Relaxed structures: Fm-3m HfC(100) on P4/nmm ZrSiS(001)

9 cells of HfC(100) on 8 of ZrSiS(001), with [01-1] along [110]; the film is strained by +2.0% and +2.0% in the plane and −0.5% along its normal. The learned potential PET-MAD placed the film on the substrate, for up to three pairs of terminations. DFT then relaxed up to 6 Å on each side of the interface, with the rest of the substrate held and the rest of the film rigid, and the same atoms of each slab alone.

The interface (45 C, 45 Hf, 32 S, 32 Si and 32 Zr atoms), relaxed in r2SCAN+rVV10:
186
Lattice="7.0876 7.0876 0 -7.0876 7.0876 0 0 0 40.32" pbc="T T F"
S -1.771 3.546 7.039
S 1.773 3.546 7.039
S -5.315 7.09 7.039
S -1.771 7.09 7.039
S 1.773 7.09 7.039
S 5.316 7.09 7.039
S -1.771 10.634 7.039
S 1.773 10.634 7.039
Zr 0.002 1.774 7.994
Zr -3.542 5.317 7.994
Zr 0.002 5.317 7.994
Zr 3.545 5.317 7.994
Zr -3.542 8.861 7.994
Zr 0.002 8.861 7.994
Zr 3.545 8.861 7.994
Zr 0.002 12.405 7.994
Si -0.002 0.001 10.155
Si -1.772 1.772 10.156
Si 1.772 1.772 10.156
Si -3.546 3.544 10.155
Si -0.002 3.544 10.155
Si 3.542 3.545 10.155
Si -5.316 5.315 10.156
Si -1.772 5.315 10.156
Si 1.772 5.316 10.156
Si 5.316 5.315 10.156
Si -3.546 7.088 10.155
Si -0.002 7.088 10.155
Si 3.542 7.088 10.155
Si -1.772 8.859 10.156
Si 1.772 8.859 10.156
Si -0.002 10.632 10.155
Zr -1.772 3.544 12.317
Zr 1.772 3.544 12.317
Zr -5.316 7.088 12.317
Zr -1.772 7.088 12.317
Zr 1.772 7.088 12.317
Zr 5.316 7.088 12.317
Zr -1.772 10.631 12.317
Zr 1.772 10.631 12.317
S 0 1.772 13.201
S -3.544 5.316 13.201
S 0 5.316 13.201
S 3.544 5.316 13.201
S -3.544 8.859 13.201
S 0 8.859 13.201
S 3.544 8.859 13.201
S 0 12.403 13.201
S -1.772 3.544 15.183
S 1.772 3.544 15.183
S -5.316 7.088 15.183
S -1.772 7.088 15.183
S 1.772 7.088 15.183
S 5.316 7.088 15.183
S -1.772 10.631 15.183
S 1.772 10.631 15.183
Zr 0 1.772 16.067
Zr -3.544 5.316 16.067
Zr 0 5.316 16.067
Zr 3.544 5.316 16.067
Zr -3.544 8.859 16.067
Zr 0 8.859 16.067
Zr 3.544 8.859 16.067
Zr 0 12.403 16.067
Si 1.772 1.778 18.242
Si -3.538 7.088 18.241
Si 7.081 7.088 18.244
Si 1.772 12.397 18.243
Si -1.771 1.774 18.264
Si -3.542 3.545 18.263
Si -0.002 3.543 18.263
Si -1.772 5.313 18.262
Si 1.772 5.317 18.273
Si 0.001 7.088 18.273
Si 3.543 7.088 18.273
Si -1.772 8.862 18.262
Si 1.772 8.859 18.273
Si -3.542 10.631 18.262
Si -0.002 10.632 18.264
Si -1.771 12.402 18.264
Zr -1.772 3.544 20.426
Zr 1.773 3.533 20.416
Zr -5.314 7.088 20.38
Zr -1.782 7.088 20.416
Zr 1.772 7.088 20.403
Zr 5.326 7.088 20.418
Zr -1.772 10.631 20.426
Zr 1.773 10.642 20.417
S -3.576 8.824 21.345
S 0.039 1.74 21.358
S -3.575 5.354 21.35
S 0.037 12.437 21.363
S -0.034 5.283 21.461
S 3.574 5.281 21.46
S -0.035 8.89 21.46
S 3.575 8.893 21.459
Hf 1.728 2.341 24.248
C -0.654 2.365 24.246
C -2.975 4.687 24.246
Hf -0.631 4.709 24.217
C 1.731 4.683 24.23
Hf 4.091 4.708 24.215
C -5.356 7.071 24.212
Hf -2.999 7.069 24.247
C -0.658 7.071 24.23
C 4.116 7.071 24.231
Hf -0.632 9.431 24.216
Hf 4.091 9.432 24.214
C -2.976 9.453 24.246
C 1.731 9.456 24.231
C -0.654 11.774 24.246
Hf 1.728 11.798 24.25
Hf 1.729 7.07 24.284
Hf 6.458 7.07 24.251
C 1.73 2.345 26.471
Hf -0.641 2.352 26.492
Hf -2.988 4.7 26.492
C -0.631 4.709 26.489
Hf 1.73 4.699 26.489
C 4.091 4.709 26.491
Hf -5.357 7.07 26.485
C -2.995 7.07 26.471
Hf -0.641 7.07 26.488
C 1.73 7.07 26.462
Hf 4.1 7.07 26.489
C 6.454 7.07 26.471
Hf -2.988 9.44 26.492
C -0.632 9.431 26.49
Hf 1.73 9.441 26.489
C 4.091 9.431 26.491
Hf -0.641 11.787 26.491
C 1.729 11.795 26.471
C -0.632 2.346 28.786
Hf 1.73 2.344 28.787
C -2.995 4.709 28.786
Hf -0.633 4.707 28.787
C 1.73 4.709 28.786
Hf 4.092 4.707 28.787
C -5.357 7.071 28.786
Hf -2.996 7.069 28.787
C -0.632 7.071 28.786
Hf 1.73 7.069 28.787
C 4.093 7.071 28.786
Hf 6.455 7.069 28.787
C -2.995 9.434 28.786
Hf -0.633 9.432 28.787
C 1.73 9.434 28.786
Hf 4.092 9.432 28.787
C -0.632 11.796 28.786
Hf 1.73 11.794 28.787
Hf -0.631 2.345 31.055
C 1.728 2.344 31.102
Hf -2.994 4.708 31.055
C -0.634 4.706 31.102
Hf 1.731 4.708 31.055
C 4.091 4.706 31.102
Hf -5.356 7.07 31.055
C -2.997 7.069 31.102
Hf -0.632 7.07 31.055
C 1.728 7.069 31.102
Hf 4.094 7.07 31.055
C 6.453 7.069 31.102
Hf -2.994 9.433 31.055
C -0.634 9.431 31.102
Hf 1.731 9.433 31.055
C 4.091 9.431 31.102
Hf -0.632 11.795 31.055
C 1.728 11.794 31.102
Hf 1.729 2.344 33.294
Hf -0.633 4.706 33.294
Hf 4.092 4.706 33.294
Hf -2.996 7.069 33.294
Hf 1.729 7.069 33.294
Hf 6.454 7.069 33.294
Hf -0.633 9.431 33.294
Hf 4.092 9.431 33.294
Hf 1.729 11.794 33.294
C -0.633 2.343 33.367
C -2.995 4.706 33.367
C 1.729 4.706 33.367
C -5.358 7.068 33.367
C -0.633 7.068 33.367
C 4.092 7.068 33.367
C -2.995 9.431 33.367
C 1.729 9.431 33.367
C -0.633 11.793 33.367

The strained slab of Fm-3m HfC(100) alone (45 C and 45 Hf atoms), relaxed in r2SCAN+rVV10:
90
Lattice="7.0876 7.0876 0 -7.0876 7.0876 0 0 0 22.4" pbc="T T F"
C -0.632 2.346 6.619
C -2.994 4.708 6.619
C 1.731 4.708 6.619
C -5.357 7.071 6.619
C -0.632 7.071 6.619
C 4.093 7.071 6.619
C -2.994 9.434 6.619
C 1.731 9.434 6.619
C -0.632 11.796 6.619
Hf 1.731 2.346 6.683
Hf -0.631 4.708 6.683
Hf 4.094 4.708 6.683
Hf -2.994 7.071 6.683
Hf 1.731 7.071 6.683
Hf 6.456 7.071 6.683
Hf -0.631 9.434 6.683
Hf 4.094 9.434 6.683
Hf 1.731 11.796 6.683
Hf -0.631 2.346 8.909
C 1.731 2.346 8.89
Hf -2.994 4.708 8.909
C -0.631 4.709 8.89
Hf 1.731 4.708 8.909
C 4.094 4.709 8.89
Hf -5.356 7.071 8.909
C -2.994 7.071 8.89
Hf -0.631 7.071 8.909
C 1.731 7.071 8.89
Hf 4.094 7.071 8.909
C 6.456 7.071 8.89
Hf -2.994 9.434 8.909
C -0.631 9.434 8.89
Hf 1.731 9.434 8.909
C 4.094 9.434 8.89
Hf -0.631 11.796 8.909
C 1.731 11.796 8.89
C -0.631 2.347 11.2
Hf 1.731 2.345 11.201
C -2.993 4.71 11.2
Hf -0.632 4.708 11.201
C 1.732 4.71 11.2
Hf 4.094 4.708 11.201
C -5.356 7.072 11.2
Hf -2.994 7.07 11.201
C -0.631 7.072 11.2
Hf 1.731 7.07 11.201
C 4.094 7.072 11.2
Hf 6.456 7.07 11.201
C -2.993 9.435 11.2
Hf -0.632 9.433 11.201
C 1.732 9.435 11.2
Hf 4.094 9.433 11.201
C -0.631 11.797 11.2
Hf 1.731 11.795 11.201
Hf -0.63 2.346 13.469
C 1.73 2.345 13.516
Hf -2.993 4.709 13.469
C -0.633 4.707 13.516
Hf 1.733 4.709 13.469
C 4.092 4.707 13.516
Hf -5.355 7.071 13.469
C -2.995 7.07 13.516
Hf -0.63 7.071 13.469
C 1.73 7.07 13.516
Hf 4.095 7.071 13.469
C 6.455 7.07 13.516
Hf -2.993 9.434 13.469
C -0.633 9.432 13.516
Hf 1.733 9.434 13.469
C 4.092 9.432 13.516
Hf -0.63 11.796 13.469
C 1.73 11.795 13.516
Hf 1.731 2.345 15.708
Hf -0.632 4.707 15.708
Hf 4.093 4.707 15.708
Hf -2.994 7.07 15.708
Hf 1.731 7.07 15.708
Hf 6.456 7.07 15.708
Hf -0.632 9.432 15.708
Hf 4.093 9.432 15.708
Hf 1.731 11.795 15.708
C -0.632 2.344 15.781
C -2.994 4.707 15.781
C 1.731 4.707 15.781
C -5.357 7.069 15.781
C -0.632 7.069 15.781
C 4.094 7.069 15.781
C -2.994 9.432 15.781
C 1.731 9.432 15.781
C -0.632 11.795 15.781
